Relaxed surfaces of SnGe (F-43m)

Miller indices refer to the conventional cell with roughly a = 6.2 Å. A slab's termination, or an adsorbate's site, needn't be the most stable one. Unless it was free, the lattice is the bulk crystal's, which may come from another functional.

A (100) slab with Sn2 beyond the crystal's formula (Ge8Sn10), relaxed in r2SCAN:
18
Lattice="6.1289 0 0 0 6.1289 0 0 0 29.6023" pbc="T T F"
Sn 5.046 5.353 8.227
Ge 0.7 0.994 9.303
Sn 6.02 3.368 10.118
Sn 3.067 0.143 10.165
Ge 4.521 1.77 11.715
Ge 1.568 4.672 11.731
Sn 0.006 0.183 13.172
Sn 3.078 3.256 13.366
Ge 1.532 1.657 14.801
Ge 4.597 4.863 14.801
Sn 6.115 3.256 16.237
Sn 3.058 0.183 16.43
Ge 4.672 1.77 17.887
Ge 1.497 4.672 17.872
Sn 6.126 0.143 19.437
Sn 3.173 3.368 19.484
Ge 2.364 0.994 20.299
Sn 4.147 5.353 21.375

A (100) slab with Sn4 beyond the crystal's formula (Ge8Sn12), relaxed in r2SCAN:
20
Lattice="6.1289 0 0 0 6.1289 0 0 0 29.6023" pbc="T T F"
Ge 1.532 1.532 8.41
Sn 3.617 3.617 8.427
Sn 5.576 5.576 8.427
Sn 3.012 0.053 10.138
Sn 0.053 3.012 10.138
Ge 4.597 1.532 11.733
Ge 1.532 4.597 11.733
Sn 0.002 0.002 13.266
Sn 3.063 3.063 13.266
Ge 1.532 1.532 14.801
Ge 4.597 4.597 14.801
Sn 3.063 0.002 16.336
Sn 0.002 3.063 16.336
Ge 4.597 1.532 17.869
Ge 1.532 4.597 17.869
Sn 0.053 0.053 19.465
Sn 3.012 3.012 19.465
Ge 1.532 1.532 21.192
Sn 5.576 3.617 21.176
Sn 3.617 5.576 21.176

A (100) slab with Ge2 beyond the crystal's formula (Ge10Sn8), relaxed in r2SCAN:
18
Lattice="6.1289 0 0 0 6.1289 0 0 0 29.6023" pbc="T T F"
Ge 2.711 3.674 8.615
Sn 0.78 5.581 9.318
Ge 1.656 1.875 10.115
Ge 4.493 4.698 10.164
Sn 3.158 0.291 11.725
Sn 6.075 3.142 11.727
Ge 1.525 4.806 13.147
Ge 4.587 1.747 13.395
Sn 0 0.131 14.801
Sn 3.064 3.376 14.801
Ge 1.542 1.747 16.207
Ge 4.604 4.806 16.455
Sn 2.971 0.291 17.877
Sn 0.054 3.142 17.875
Ge 1.636 4.698 19.438
Ge 4.473 1.875 19.487
Sn 5.348 5.581 20.285
Ge 3.418 3.674 20.987

A (100) slab with Sn4 beyond the crystal's formula (Ge8Sn12), relaxed in r2SCAN:
20
Lattice="6.1289 0 0 0 6.1289 0 0 0 32.6668" pbc="T T F"
Sn 0 0 9.397
Sn 3.064 0 9.98
Sn 0 3.064 9.98
Ge 4.541 1.588 11.65
Ge 1.588 4.541 11.65
Sn 0 0 13.207
Sn 3.064 3.064 13.334
Ge 1.512 1.512 14.798
Ge 4.617 4.617 14.798
Sn 3.064 0 16.333
Sn 0 3.064 16.333
Ge 4.617 1.512 17.869
Ge 1.512 4.617 17.869
Sn 3.064 3.064 19.333
Sn 0 0 19.46
Ge 1.588 1.588 21.017
Ge 4.541 4.541 21.017
Sn 3.064 0 22.687
Sn 0 3.064 22.687
Sn 0 0 23.27

A (100) slab with Sn3 beyond the crystal's formula (Ge3Sn6), relaxed in r2SCAN:
9
Lattice="4.3338 0 0 0 4.3338 0 0 0 29.6023" pbc="T T F"
Sn 0 0 9.157
Sn 2.167 2.167 9.826
Ge 2.167 0 11.6
Sn 0 0 13.252
Ge 0 2.167 14.801
Sn 2.167 2.167 16.35
Ge 2.167 0 18.002
Sn 0 0 19.776
Sn 2.167 2.167 20.445

A (100) slab with Ge6 beyond the crystal's formula (Ge12Sn6), relaxed in r2SCAN:
18
Lattice="6.1289 0 0 0 6.1289 0 0 0 26.5378" pbc="T T F"
Ge 2.488 3.691 7.278
Ge 0.744 5.415 7.994
Ge 1.584 1.608 8.565
Ge 4.556 4.567 8.614
Sn 3.149 0.102 10.185
Sn 6.063 2.953 10.188
Ge 1.529 4.605 11.613
Ge 4.583 1.552 11.862
Sn 3.064 3.176 13.269
Sn 0 6.062 13.269
Ge 1.546 1.552 14.676
Ge 4.6 4.605 14.925
Sn 0.066 2.953 16.35
Sn 2.98 0.102 16.353
Ge 1.573 4.567 17.924
Ge 4.544 1.608 17.973
Ge 5.385 5.415 18.544
Ge 3.641 3.691 19.26
